Relaxed surfaces of Be2GeO4 (I-42d)

Miller indices refer to the conventional cell with roughly a = 6.3 Å, c = 6.2 Å. A slab's termination, or an adsorbate's site, needn't be the most stable one. Unless it was free, the lattice is the bulk crystal's, which may come from another functional.

A (110) slab (12 Be, 6 Ge and 24 O atoms), relaxed in r2SCAN:
42
Lattice="5.4008 0 0 -1.886 5.0608 0 0 0 27.3643" pbc="T T F"
O 2.149 4.6 7.022
O -0.449 4.955 7.156
Be 0.823 4.374 7.654
Ge 3.483 4.985 7.983
O -0.357 1.505 8.863
Be 3.676 2.259 9.107
O 0.935 3.759 9.192
O 3.658 3.795 9.375
O 2.348 1.457 9.459
Be 0.868 2.22 9.682
Ge 0.799 5.031 10.371
Be 3.553 4.137 10.953
O 4.221 0.159 11.212
O 0.505 2.223 11.354
O -0.457 4.783 11.568
O 3.29 2.67 11.707
Be 4.514 1.58 11.98
Ge 1.754 2.528 12.558
Be -0.109 4.775 13.184
O 1.341 4.007 13.422
O 4.628 1.255 13.6
O 1.928 1.255 13.764
O -1.359 4.007 13.942
Be 2.591 4.775 14.18
Ge 4.454 2.528 14.806
Be 1.813 1.58 15.385
O 0.589 2.67 15.657
O 2.243 4.783 15.796
O 3.206 2.223 16.01
O 1.521 0.159 16.153
Be 0.852 4.137 16.411
Ge 3.499 5.031 16.994
Be 3.569 2.22 17.683
O -0.352 1.457 17.905
O 0.958 3.795 17.99
O 3.635 3.759 18.172
Be 0.976 2.259 18.257
O 2.344 1.505 18.501
Ge 0.782 4.985 19.381
Be 3.524 4.374 19.71
O 2.252 4.955 20.209
O -0.552 4.6 20.343

A (101) slab (24 Be, 12 Ge and 48 O atoms), relaxed in r2SCAN:
84
Lattice="6.2733 0 0 0 8.7931 0 0 0 27.0876" pbc="T T F"
O 1.455 7.149 7.516
O 5.003 2.926 7.7
Be 6.234 6.615 7.678
Be 1.415 8.689 7.797
Be 4.689 4.382 7.95
O 4.848 7.352 8.016
O 2.858 0.201 8.148
O 0.116 0.57 8.226
O 3.296 5.076 8.198
O 6.075 5.173 8.178
O 1.754 2.73 8.378
Ge 3.133 6.887 8.429
Ge 0.073 2.316 8.592
Be 2.458 3.937 9.183
Be 5.475 8.396 9.175
Ge 3.066 1.297 9.548
Ge 0.056 5.563 9.918
O 3.483 2.955 10.033
O 0.274 7.322 10.003
O 4.532 0.411 10.18
O 2.908 7.04 10.196
O 6.077 2.659 10.326
O 1.525 4.737 10.307
O 1.699 0.731 10.542
O 4.81 5.069 10.598
Be 1.628 7.916 10.813
Be 4.757 3.419 10.89
Be 0.755 1.801 11.334
Be 3.839 6.201 11.308
Be 4.693 0.154 11.798
Be 1.623 4.49 11.916
O 4.833 7.306 12.092
O 1.718 2.886 12.172
O 6.057 0.944 12.36
O 2.929 5.354 12.413
O 1.485 7.622 12.432
O 4.614 3.214 12.514
O 3.386 0.663 12.669
O 0.25 5.088 12.661
Ge 3.16 2.366 13.032
Ge 0.013 6.812 12.966
Be 2.429 8.445 13.523
Be 5.566 4.061 13.565
Ge 0.023 1.346 14.056
Ge 3.15 5.693 14.121
O 0.249 3.049 14.418
O 3.386 7.418 14.427
O 1.478 0.498 14.574
O 2.92 2.768 14.728
O 4.621 4.883 14.655
O 6.065 7.151 14.674
O 4.855 0.827 14.915
O 1.696 5.199 14.995
Be 4.76 8.015 15.171
Be 1.557 3.558 15.29
Be 3.892 1.911 15.754
Be 0.702 6.304 15.78
Be 1.62 0.294 16.198
Be 4.765 4.589 16.274
O 4.835 2.981 16.546
O 1.673 7.436 16.489
O 2.94 1.053 16.761
O 4.661 7.769 16.78
O 1.395 3.302 16.907
O 6.045 5.466 16.891
O 0.346 0.757 17.054
O 3.41 5.183 17.084
Ge 3.193 6.942 17.169
Ge 6.203 2.415 17.54
Be 2.338 4.109 17.912
Be 5.595 8.569 17.904
Ge 3.21 1.397 18.496
O 4.891 0.982 18.709
Ge 6.27 5.618 18.659
O 3.253 3.142 18.862
O 5.994 3.511 18.94
O 2.939 7.333 18.909
O 0.159 7.429 18.89
O 1.712 5.153 19.071
Be 1.552 8.123 19.137
Be 4.552 3.816 19.291
O 1.867 0.787 19.388
Be 3.098 5.891 19.409
O 4.591 5.356 19.572
